Relaxed structures from a DFT study of atomic H adsorbed on Ir(111) precovered with 3.9 C per nm²

They can include metastable forms and reference structures, such as a clean host or a free molecule. Learned potentials proposed many of the starting structures, and made any amorphous part.

A slab (C4HIr96), relaxed in rev-vdW-DF2 with the first 64 atoms held:
101
Lattice="10.9144 0 0 -5.4572 9.4522 0 0 0 25" pbc="T T F"
Ir 1.364 0.788 6
Ir 4.093 0.788 6
Ir 6.822 0.788 6
Ir 9.55 0.788 6
Ir 0 3.151 6
Ir 2.729 3.151 6
Ir 5.457 3.151 6
Ir 8.186 3.151 6
Ir -1.364 5.514 6
Ir 1.364 5.514 6
Ir 4.093 5.514 6
Ir 6.822 5.514 6
Ir -2.729 7.877 6
Ir 0 7.877 6
Ir 2.729 7.877 6
Ir 5.457 7.877 6
Ir 0 0 8.228
Ir 2.729 0 8.228
Ir 5.457 0 8.228
Ir 8.186 0 8.228
Ir -1.364 2.363 8.228
Ir 1.364 2.363 8.228
Ir 4.093 2.363 8.228
Ir 6.822 2.363 8.228
Ir -2.729 4.726 8.228
Ir 0 4.726 8.228
Ir 2.729 4.726 8.228
Ir 5.457 4.726 8.228
Ir -4.093 7.089 8.228
Ir -1.364 7.089 8.228
Ir 1.364 7.089 8.228
Ir 4.093 7.089 8.228
Ir 0 1.575 10.456
Ir 2.729 1.575 10.456
Ir 5.457 1.575 10.456
Ir 8.186 1.575 10.456
Ir -1.364 3.938 10.456
Ir 1.364 3.938 10.456
Ir 4.093 3.938 10.456
Ir 6.822 3.938 10.456
Ir -2.729 6.301 10.456
Ir 0 6.301 10.456
Ir 2.729 6.301 10.456
Ir 5.457 6.301 10.456
Ir -4.093 8.665 10.456
Ir -1.364 8.665 10.456
Ir 1.364 8.665 10.456
Ir 4.093 8.665 10.456
Ir 1.364 0.788 12.684
Ir 4.093 0.788 12.684
Ir 6.822 0.788 12.684
Ir 9.55 0.788 12.684
Ir 0 3.151 12.684
Ir 2.729 3.151 12.684
Ir 5.457 3.151 12.684
Ir 8.186 3.151 12.684
Ir -1.364 5.514 12.684
Ir 1.364 5.514 12.684
Ir 4.093 5.514 12.684
Ir 6.822 5.514 12.684
Ir -2.729 7.877 12.684
Ir 0 7.877 12.684
Ir 2.729 7.877 12.684
Ir 5.457 7.877 12.684
Ir 0.005 0.001 14.873
Ir 2.731 0 14.917
Ir 5.456 0.001 14.873
Ir -1.356 2.362 14.907
Ir 1.379 2.355 14.925
Ir 4.094 2.361 14.917
Ir 6.828 2.356 14.912
Ir -2.726 4.725 14.874
Ir 0.005 4.719 14.907
Ir 2.731 4.721 14.873
Ir 5.457 4.72 14.907
Ir -4.088 7.092 14.907
Ir -1.355 7.087 14.912
Ir 1.368 7.089 14.904
Ir 4.105 7.082 14.912
Ir 2.731 9.449 14.904
Ir 2.742 1.568 17.111
Ir 8.198 1.569 17.056
Ir 0.011 6.294 17.056
Ir 5.471 6.294 17.059
Ir 0.004 1.622 17.164
Ir 5.476 1.621 17.163
Ir -1.304 3.904 17.162
Ir 1.326 3.912 17.164
Ir 4.158 3.909 17.16
Ir 6.788 3.906 17.164
Ir -2.717 6.346 17.164
Ir 2.74 6.35 17.158
Ir -4.035 8.623 17.16
Ir -1.395 8.625 17.163
Ir 1.427 8.628 17.157
Ir 4.057 8.63 17.158
C -2.711 4.716 18.227
C 2.746 4.724 18.22
C -5.447 9.438 18.22
C 0.024 9.438 18.221
H 2.752 1.563 18.711

A slab (C4HIr96), relaxed in rev-vdW-DF2 with the first 64 atoms held:
101
Lattice="10.9144 0 0 -5.4572 9.4522 0 0 0 25" pbc="T T F"
Ir 1.364 0.788 6
Ir 4.093 0.788 6
Ir 6.822 0.788 6
Ir 9.55 0.788 6
Ir 0 3.151 6
Ir 2.729 3.151 6
Ir 5.457 3.151 6
Ir 8.186 3.151 6
Ir -1.364 5.514 6
Ir 1.364 5.514 6
Ir 4.093 5.514 6
Ir 6.822 5.514 6
Ir -2.729 7.877 6
Ir 0 7.877 6
Ir 2.729 7.877 6
Ir 5.457 7.877 6
Ir 0 0 8.228
Ir 2.729 0 8.228
Ir 5.457 0 8.228
Ir 8.186 0 8.228
Ir -1.364 2.363 8.228
Ir 1.364 2.363 8.228
Ir 4.093 2.363 8.228
Ir 6.822 2.363 8.228
Ir -2.729 4.726 8.228
Ir 0 4.726 8.228
Ir 2.729 4.726 8.228
Ir 5.457 4.726 8.228
Ir -4.093 7.089 8.228
Ir -1.364 7.089 8.228
Ir 1.364 7.089 8.228
Ir 4.093 7.089 8.228
Ir 0 1.575 10.456
Ir 2.729 1.575 10.456
Ir 5.457 1.575 10.456
Ir 8.186 1.575 10.456
Ir -1.364 3.938 10.456
Ir 1.364 3.938 10.456
Ir 4.093 3.938 10.456
Ir 6.822 3.938 10.456
Ir -2.729 6.301 10.456
Ir 0 6.301 10.456
Ir 2.729 6.301 10.456
Ir 5.457 6.301 10.456
Ir -4.093 8.665 10.456
Ir -1.364 8.665 10.456
Ir 1.364 8.665 10.456
Ir 4.093 8.665 10.456
Ir 1.364 0.788 12.684
Ir 4.093 0.788 12.684
Ir 6.822 0.788 12.684
Ir 9.55 0.788 12.684
Ir 0 3.151 12.684
Ir 2.729 3.151 12.684
Ir 5.457 3.151 12.684
Ir 8.186 3.151 12.684
Ir -1.364 5.514 12.684
Ir 1.364 5.514 12.684
Ir 4.093 5.514 12.684
Ir 6.822 5.514 12.684
Ir -2.729 7.877 12.684
Ir 0 7.877 12.684
Ir 2.729 7.877 12.684
Ir 5.457 7.877 12.684
Ir 8.185 0.002 14.905
Ir 6.832 2.35 14.9
Ir -1.359 2.366 14.869
Ir 1.365 2.37 14.903
Ir 4.089 2.356 14.921
Ir 0.011 4.714 14.91
Ir 2.729 4.727 14.864
Ir 5.459 4.731 14.901
Ir 8.187 4.722 14.921
Ir -4.085 7.086 14.869
Ir -1.36 7.092 14.912
Ir 1.352 7.077 14.936
Ir 4.098 7.075 14.902
Ir -2.716 9.435 14.902
Ir 0.004 9.446 14.864
Ir 5.453 9.445 14.92
Ir 2.704 1.546 17.07
Ir 8.17 1.554 17.144
Ir 1.36 3.911 17.142
Ir 6.801 3.911 17.069
Ir -0.022 6.273 17.139
Ir 5.441 6.281 17.142
Ir 4.072 8.637 17.071
Ir -1.379 8.653 17.141
Ir 0.071 1.542 17.161
Ir 5.473 1.633 17.161
Ir 4.167 3.906 17.157
Ir -1.352 3.988 17.165
Ir -2.665 6.269 17.163
Ir 2.75 6.357 17.165
Ir 1.439 8.637 17.158
Ir -4.079 8.72 17.166
C -1.347 2.351 18.215
C 2.756 4.713 18.214
C -4.077 7.076 18.216
C 0.021 9.448 18.212
H 0.03 6.281 18.738

A slab (C4HIr96), relaxed in rev-vdW-DF2 with the first 64 atoms held:
101
Lattice="10.9144 0 0 -5.4572 9.4522 0 0 0 25" pbc="T T F"
Ir 1.364 0.788 6
Ir 4.093 0.788 6
Ir 6.822 0.788 6
Ir 9.55 0.788 6
Ir 0 3.151 6
Ir 2.729 3.151 6
Ir 5.457 3.151 6
Ir 8.186 3.151 6
Ir -1.364 5.514 6
Ir 1.364 5.514 6
Ir 4.093 5.514 6
Ir 6.822 5.514 6
Ir -2.729 7.877 6
Ir 0 7.877 6
Ir 2.729 7.877 6
Ir 5.457 7.877 6
Ir 0 0 8.228
Ir 2.729 0 8.228
Ir 5.457 0 8.228
Ir 8.186 0 8.228
Ir -1.364 2.363 8.228
Ir 1.364 2.363 8.228
Ir 4.093 2.363 8.228
Ir 6.822 2.363 8.228
Ir -2.729 4.726 8.228
Ir 0 4.726 8.228
Ir 2.729 4.726 8.228
Ir 5.457 4.726 8.228
Ir -4.093 7.089 8.228
Ir -1.364 7.089 8.228
Ir 1.364 7.089 8.228
Ir 4.093 7.089 8.228
Ir 0 1.575 10.456
Ir 2.729 1.575 10.456
Ir 5.457 1.575 10.456
Ir 8.186 1.575 10.456
Ir -1.364 3.938 10.456
Ir 1.364 3.938 10.456
Ir 4.093 3.938 10.456
Ir 6.822 3.938 10.456
Ir -2.729 6.301 10.456
Ir 0 6.301 10.456
Ir 2.729 6.301 10.456
Ir 5.457 6.301 10.456
Ir -4.093 8.665 10.456
Ir -1.364 8.665 10.456
Ir 1.364 8.665 10.456
Ir 4.093 8.665 10.456
Ir 1.364 0.788 12.684
Ir 4.093 0.788 12.684
Ir 6.822 0.788 12.684
Ir 9.55 0.788 12.684
Ir 0 3.151 12.684
Ir 2.729 3.151 12.684
Ir 5.457 3.151 12.684
Ir 8.186 3.151 12.684
Ir -1.364 5.514 12.684
Ir 1.364 5.514 12.684
Ir 4.093 5.514 12.684
Ir 6.822 5.514 12.684
Ir -2.729 7.877 12.684
Ir 0 7.877 12.684
Ir 2.729 7.877 12.684
Ir 5.457 7.877 12.684
Ir 5.469 0.001 14.903
Ir -1.346 2.353 14.923
Ir 1.377 2.368 14.9
Ir 4.098 2.36 14.864
Ir 6.823 2.351 14.898
Ir -2.717 4.731 14.898
Ir 0.005 4.73 14.872
Ir 2.731 4.716 14.896
Ir 5.475 4.716 14.923
Ir -4.087 7.087 14.864
Ir -1.359 7.079 14.903
Ir 1.379 7.081 14.929
Ir 4.103 7.092 14.896
Ir -2.707 9.44 14.929
Ir 2.727 9.446 14.872
Ir 5.46 9.44 14.9
Ir 0.049 1.548 17.072
Ir 5.494 1.571 17.131
Ir 1.407 3.915 17.137
Ir 6.87 3.911 17.073
Ir -2.706 6.273 17.131
Ir 2.79 6.266 17.069
Ir 4.134 8.64 17.137
Ir -1.339 8.65 17.089
Ir 2.685 1.543 17.166
Ir 8.195 1.632 17.166
Ir -1.408 3.903 17.166
Ir 4.101 3.993 17.17
Ir 0.008 6.321 17.196
Ir 5.414 6.268 17.17
Ir 1.352 8.648 17.197
Ir -4.087 8.719 17.166
C 8.246 0.013 18.24
C 4.112 2.353 18.222
C 0.019 4.668 18.24
C -4.074 7.079 18.222
H -0.009 7.885 18.252

A slab (C4HIr96), relaxed in rev-vdW-DF2 with the first 64 atoms held:
101
Lattice="10.9144 0 0 -5.4572 9.4522 0 0 0 25" pbc="T T F"
Ir 1.364 0.788 6
Ir 4.093 0.788 6
Ir 6.822 0.788 6
Ir 9.55 0.788 6
Ir 0 3.151 6
Ir 2.729 3.151 6
Ir 5.457 3.151 6
Ir 8.186 3.151 6
Ir -1.364 5.514 6
Ir 1.364 5.514 6
Ir 4.093 5.514 6
Ir 6.822 5.514 6
Ir -2.729 7.877 6
Ir 0 7.877 6
Ir 2.729 7.877 6
Ir 5.457 7.877 6
Ir 0 0 8.228
Ir 2.729 0 8.228
Ir 5.457 0 8.228
Ir 8.186 0 8.228
Ir -1.364 2.363 8.228
Ir 1.364 2.363 8.228
Ir 4.093 2.363 8.228
Ir 6.822 2.363 8.228
Ir -2.729 4.726 8.228
Ir 0 4.726 8.228
Ir 2.729 4.726 8.228
Ir 5.457 4.726 8.228
Ir -4.093 7.089 8.228
Ir -1.364 7.089 8.228
Ir 1.364 7.089 8.228
Ir 4.093 7.089 8.228
Ir 0 1.575 10.456
Ir 2.729 1.575 10.456
Ir 5.457 1.575 10.456
Ir 8.186 1.575 10.456
Ir -1.364 3.938 10.456
Ir 1.364 3.938 10.456
Ir 4.093 3.938 10.456
Ir 6.822 3.938 10.456
Ir -2.729 6.301 10.456
Ir 0 6.301 10.456
Ir 2.729 6.301 10.456
Ir 5.457 6.301 10.456
Ir -4.093 8.665 10.456
Ir -1.364 8.665 10.456
Ir 1.364 8.665 10.456
Ir 4.093 8.665 10.456
Ir 1.364 0.788 12.684
Ir 4.093 0.788 12.684
Ir 6.822 0.788 12.684
Ir 9.55 0.788 12.684
Ir 0 3.151 12.684
Ir 2.729 3.151 12.684
Ir 5.457 3.151 12.684
Ir 8.186 3.151 12.684
Ir -1.364 5.514 12.684
Ir 1.364 5.514 12.684
Ir 4.093 5.514 12.684
Ir 6.822 5.514 12.684
Ir -2.729 7.877 12.684
Ir 0 7.877 12.684
Ir 2.729 7.877 12.684
Ir 5.457 7.877 12.684
Ir 5.463 0.008 14.902
Ir -1.347 2.353 14.924
Ir 1.375 2.364 14.903
Ir 4.093 2.359 14.866
Ir 6.823 2.353 14.898
Ir -2.719 4.73 14.898
Ir 0.003 4.725 14.865
Ir 2.726 4.716 14.896
Ir 5.472 4.718 14.923
Ir -4.089 7.091 14.866
Ir -1.369 7.08 14.902
Ir 1.378 7.081 14.921
Ir 4.1 7.096 14.896
Ir -2.716 9.445 14.93
Ir 5.462 9.442 14.903
Ir 2.731 9.45 14.865
Ir 0.037 1.554 17.069
Ir 5.5 1.559 17.134
Ir 1.399 3.919 17.135
Ir 6.871 3.91 17.073
Ir -2.693 6.272 17.134
Ir 2.772 6.277 17.073
Ir -1.299 8.627 17.102
Ir 4.127 8.644 17.135
Ir 2.691 1.571 17.212
Ir 8.193 1.63 17.166
Ir -1.408 3.905 17.166
Ir 4.097 3.999 17.16
Ir 5.407 6.267 17.16
Ir 0.01 6.354 17.169
Ir 1.324 8.629 17.169
Ir -4.108 8.699 17.212
C 4.158 2.392 18.236
C 0.016 4.715 18.221
C 6.829 7.018 18.236
H -2.654 9.409 18.181
C 2.746 9.444 18.221

A slab (C4HIr96), relaxed in rev-vdW-DF2 with the first 64 atoms held:
101
Lattice="10.9144 0 0 -5.4572 9.4522 0 0 0 25" pbc="T T F"
Ir 1.364 0.788 6
Ir 4.093 0.788 6
Ir 6.822 0.788 6
Ir 9.55 0.788 6
Ir 0 3.151 6
Ir 2.729 3.151 6
Ir 5.457 3.151 6
Ir 8.186 3.151 6
Ir -1.364 5.514 6
Ir 1.364 5.514 6
Ir 4.093 5.514 6
Ir 6.822 5.514 6
Ir -2.729 7.877 6
Ir 0 7.877 6
Ir 2.729 7.877 6
Ir 5.457 7.877 6
Ir 0 0 8.228
Ir 2.729 0 8.228
Ir 5.457 0 8.228
Ir 8.186 0 8.228
Ir -1.364 2.363 8.228
Ir 1.364 2.363 8.228
Ir 4.093 2.363 8.228
Ir 6.822 2.363 8.228
Ir -2.729 4.726 8.228
Ir 0 4.726 8.228
Ir 2.729 4.726 8.228
Ir 5.457 4.726 8.228
Ir -4.093 7.089 8.228
Ir -1.364 7.089 8.228
Ir 1.364 7.089 8.228
Ir 4.093 7.089 8.228
Ir 0 1.575 10.456
Ir 2.729 1.575 10.456
Ir 5.457 1.575 10.456
Ir 8.186 1.575 10.456
Ir -1.364 3.938 10.456
Ir 1.364 3.938 10.456
Ir 4.093 3.938 10.456
Ir 6.822 3.938 10.456
Ir -2.729 6.301 10.456
Ir 0 6.301 10.456
Ir 2.729 6.301 10.456
Ir 5.457 6.301 10.456
Ir -4.093 8.665 10.456
Ir -1.364 8.665 10.456
Ir 1.364 8.665 10.456
Ir 4.093 8.665 10.456
Ir 1.364 0.788 12.684
Ir 4.093 0.788 12.684
Ir 6.822 0.788 12.684
Ir 9.55 0.788 12.684
Ir 0 3.151 12.684
Ir 2.729 3.151 12.684
Ir 5.457 3.151 12.684
Ir 8.186 3.151 12.684
Ir -1.364 5.514 12.684
Ir 1.364 5.514 12.684
Ir 4.093 5.514 12.684
Ir 6.822 5.514 12.684
Ir -2.729 7.877 12.684
Ir 0 7.877 12.684
Ir 2.729 7.877 12.684
Ir 5.457 7.877 12.684
Ir 0.013 0.006 14.904
Ir -1.363 2.37 14.873
Ir 1.363 2.354 14.895
Ir 4.108 2.352 14.924
Ir 6.831 2.368 14.898
Ir -2.724 4.72 14.91
Ir 0.01 4.716 14.926
Ir 2.737 4.729 14.898
Ir 5.462 4.725 14.863
Ir -4.072 7.077 14.932
Ir -1.356 7.092 14.898
Ir 1.364 7.085 14.869
Ir 4.095 7.079 14.9
Ir -2.726 9.449 14.864
Ir 0 9.441 14.9
Ir 2.746 9.443 14.923
Ir 5.504 1.547 17.074
Ir 0.036 1.558 17.14
Ir 1.414 3.906 17.071
Ir 6.83 3.905 17.127
Ir -2.687 6.286 17.113
Ir 2.771 6.278 17.136
Ir 4.14 8.639 17.074
Ir -1.328 8.653 17.131
Ir 8.142 1.54 17.165
Ir 2.733 1.629 17.169
Ir 4.042 3.904 17.168
Ir -1.354 3.974 17.233
Ir -0.015 6.284 17.151
Ir 5.46 6.357 17.164
Ir -4.136 8.632 17.167
Ir 1.372 8.723 17.168
C 9.564 2.295 18.25
C 5.463 4.717 18.221
C 1.398 7.086 18.223
C -2.711 9.441 18.221
H -2.026 5.194 18.377

A slab (C4Ir96), relaxed in rev-vdW-DF2 with the first 64 atoms held:
100
Lattice="10.9144 0 0 -5.4572 9.4522 0 0 0 25" pbc="T T F"
Ir 1.364 0.788 6
Ir 4.093 0.788 6
Ir 6.822 0.788 6
Ir 9.55 0.788 6
Ir 0 3.151 6
Ir 2.729 3.151 6
Ir 5.457 3.151 6
Ir 8.186 3.151 6
Ir -1.364 5.514 6
Ir 1.364 5.514 6
Ir 4.093 5.514 6
Ir 6.822 5.514 6
Ir -2.729 7.877 6
Ir 0 7.877 6
Ir 2.729 7.877 6
Ir 5.457 7.877 6
Ir 0 0 8.228
Ir 2.729 0 8.228
Ir 5.457 0 8.228
Ir 8.186 0 8.228
Ir -1.364 2.363 8.228
Ir 1.364 2.363 8.228
Ir 4.093 2.363 8.228
Ir 6.822 2.363 8.228
Ir -2.729 4.726 8.228
Ir 0 4.726 8.228
Ir 2.729 4.726 8.228
Ir 5.457 4.726 8.228
Ir -4.093 7.089 8.228
Ir -1.364 7.089 8.228
Ir 1.364 7.089 8.228
Ir 4.093 7.089 8.228
Ir 0 1.575 10.456
Ir 2.729 1.575 10.456
Ir 5.457 1.575 10.456
Ir 8.186 1.575 10.456
Ir -1.364 3.938 10.456
Ir 1.364 3.938 10.456
Ir 4.093 3.938 10.456
Ir 6.822 3.938 10.456
Ir -2.729 6.301 10.456
Ir 0 6.301 10.456
Ir 2.729 6.301 10.456
Ir 5.457 6.301 10.456
Ir -4.093 8.665 10.456
Ir -1.364 8.665 10.456
Ir 1.364 8.665 10.456
Ir 4.093 8.665 10.456
Ir 1.364 0.788 12.684
Ir 4.093 0.788 12.684
Ir 6.822 0.788 12.684
Ir 9.55 0.788 12.684
Ir 0 3.151 12.684
Ir 2.729 3.151 12.684
Ir 5.457 3.151 12.684
Ir 8.186 3.151 12.684
Ir -1.364 5.514 12.684
Ir 1.364 5.514 12.684
Ir 4.093 5.514 12.684
Ir 6.822 5.514 12.684
Ir -2.729 7.877 12.684
Ir 0 7.877 12.684
Ir 2.729 7.877 12.684
Ir 5.457 7.877 12.684
Ir 8.186 0.004 14.903
Ir 6.831 2.349 14.901
Ir -1.361 2.361 14.866
Ir 1.365 2.367 14.903
Ir 4.09 2.356 14.922
Ir 0.01 4.712 14.902
Ir 2.732 4.724 14.866
Ir 5.458 4.73 14.903
Ir 8.182 4.719 14.922
Ir -4.09 7.087 14.866
Ir -1.364 7.093 14.903
Ir 1.361 7.082 14.922
Ir 4.102 7.075 14.901
Ir -2.719 9.438 14.901
Ir 0.003 9.45 14.866
Ir 5.454 9.445 14.922
Ir 2.707 1.547 17.071
Ir 8.173 1.554 17.144
Ir 1.351 3.917 17.144
Ir 6.8 3.91 17.071
Ir -0.022 6.273 17.072
Ir 5.444 6.28 17.144
Ir -1.378 8.643 17.144
Ir 4.071 8.636 17.071
Ir 0.072 1.543 17.162
Ir 5.472 1.631 17.167
Ir 4.165 3.906 17.162
Ir -1.349 3.994 17.167
Ir -2.657 6.269 17.162
Ir 2.743 6.357 17.167
Ir 1.436 8.632 17.162
Ir -4.078 8.72 17.167
C -1.346 2.351 18.215
C 2.747 4.715 18.215
C -4.075 7.078 18.215
C 0.018 9.441 18.215
